Relaxed crystal structures

CaEuAuN (Cmcm), relaxed in r2SCAN:
{"group": "Cmcm", "cell": {"a": 3.558, "b": 18.452, "c": 4.96}, "sites": [["Ca", "4c", 0, 0.2153, 0.25], ["Eu", "4c", 0, 0.3971, 0.25], ["Au", "4c", 0, 0.0437, 0.25], ["N", "4c", 0, 0.8056, 0.25]]}

Zr3AuN (Pm-3m), relaxed in r2SCAN:
{"group": "Pm-3m", "cell": {"a": 4.445}, "sites": [["Au", "1a", 0, 0, 0], ["N", "1b", 0.5, 0.5, 0.5], ["Zr", "3c", 0, 0.5, 0.5]]}

Ca4PtAuN2 (Amm2), relaxed in r2SCAN:
{"group": "Amm2", "cell": {"a": 4.874, "b": 3.545, "c": 17.833}, "sites": [["Ca", "2a", 0, 0, 0.215], ["Ca", "2b", 0.5, 0, 0.7862], ["Ca", "2a", 0, 0, 0.3969], ["Ca", "2b", 0.5, 0, 0.6009], ["Au", "2a", 0, 0, 0.0343], ["Pt", "2b", 0.5, 0, 0.9649], ["N", "2a", 0, 0, 0.8063], ["N", "2b", 0.5, 0, 0.1928]]}

Ti5AuN2 (Cmmm), relaxed in r2SCAN:
{"group": "Cmmm", "cell": {"a": 12.742, "b": 4.12, "c": 4.081}, "sites": [["Ti", "2a", 0, 0, 0], ["Au", "2c", 0.5, 0, 0.5], ["N", "4g", 0.1602, 0, 0], ["Ti", "4g", 0.3265, 0, 0], ["Ti", "4h", 0.1646, 0, 0.5]]}

La2AuN (P63/mmc), relaxed in r2SCAN:
{"group": "P6_3/mmc", "cell": {"a": 3.847, "c": 14.624}, "sites": [["N", "2a", 0, 0, 0], ["Au", "2d", "1/3", "2/3", 0.75], ["La", "4f", "1/3", "2/3", 0.0975]]}
